Relaxed structures: In0.75Ga0.25P/In0.75Al0.25P on InP(001)

Each layer is strained to the substrate's lattice, and an alloy is one quasirandom cell.

A superlattice of the two layers (Al5Ga5In38P48), relaxed in r2SCAN:
96
Lattice="8.3226 0 0 0 8.3226 0 0 0 33.8975" pbc="T T T"
Ga 4.154 4.169 0.727
In 0.013 8.311 0.714
In 4.152 8.311 0.7
In 0.012 4.171 0.767
P 2.208 4.178 2.111
P 6.12 4.171 2.08
P 6.229 8.314 2.141
P 2.098 8.305 2.174
In 2.147 2.095 3.577
In 6.178 2.095 3.56
In 2.15 6.227 3.638
In 6.181 6.228 3.585
P 8.318 2.091 4.919
P 8.304 6.235 4.976
P 4.169 2.079 5.129
P 4.194 6.244 5.183
Ga 4.181 0.026 6.418
In 8.296 0.026 6.394
Ga 4.182 4.137 6.412
In 8.297 4.139 6.391
P 2.189 0.002 7.711
P 2.179 4.159 7.687
P 6.126 0.103 7.802
P 6.14 4.061 7.779
Ga 6.175 2.097 9.147
In 6.183 6.231 9.149
In 2.132 2.093 9.152
In 2.144 6.229 9.15
P 8.212 2.068 10.419
P 0.001 6.258 10.513
P 4.26 2.172 10.585
P 4.166 6.147 10.681
In 8.3 4.137 11.904
In 4.184 0.023 11.989
In 8.295 0.027 11.96
Ga 4.188 4.137 11.958
P 2.172 4.13 13.251
P 6.155 4.153 13.307
P 2.079 0.021 13.401
P 6.239 0.005 13.459
In 2.112 2.127 14.822
In 6.212 2.129 14.848
In 2.112 6.189 14.769
In 6.213 6.191 14.83
P 0.017 6.214 16.218
P 0.01 2.106 16.251
P 4.152 2.194 16.344
P 4.144 6.126 16.311
In 0.012 4.171 17.722
Al 4.152 4.17 17.679
In 0.012 8.311 17.665
In 4.151 8.311 17.651
P 6.118 4.171 19.029
P 2.208 4.177 19.061
P 2.097 8.306 19.126
P 6.228 8.314 19.093
In 2.147 2.096 20.532
In 6.178 2.096 20.512
In 6.182 6.227 20.536
In 2.149 6.226 20.589
P 8.318 2.091 21.873
P 8.304 6.235 21.928
P 4.169 2.079 22.09
P 4.193 6.244 22.142
In 8.296 0.024 23.346
In 8.296 4.14 23.345
Al 4.182 0.022 23.359
Al 4.183 4.14 23.353
P 2.183 4.159 24.628
P 2.191 0.002 24.651
P 6.123 0.105 24.747
P 6.135 4.057 24.725
In 2.138 2.093 26.098
Al 6.187 2.094 26.095
In 2.144 6.23 26.095
In 6.186 6.232 26.093
P 8.219 2.067 27.364
P 4.27 2.178 27.53
P 0.002 6.258 27.46
P 4.167 6.148 27.629
In 4.184 0.026 28.931
In 8.299 0.027 28.908
Al 4.185 4.139 28.905
In 8.302 4.137 28.851
P 2.172 4.132 30.194
P 6.153 4.154 30.248
P 2.083 0.02 30.348
P 6.239 0.006 30.403
In 2.112 6.188 31.716
In 2.111 2.129 31.767
In 6.215 2.131 31.793
In 6.216 6.19 31.774
P 0.011 2.105 33.196
P 0.018 6.215 33.164
P 4.153 2.192 33.285
P 4.147 6.127 33.254
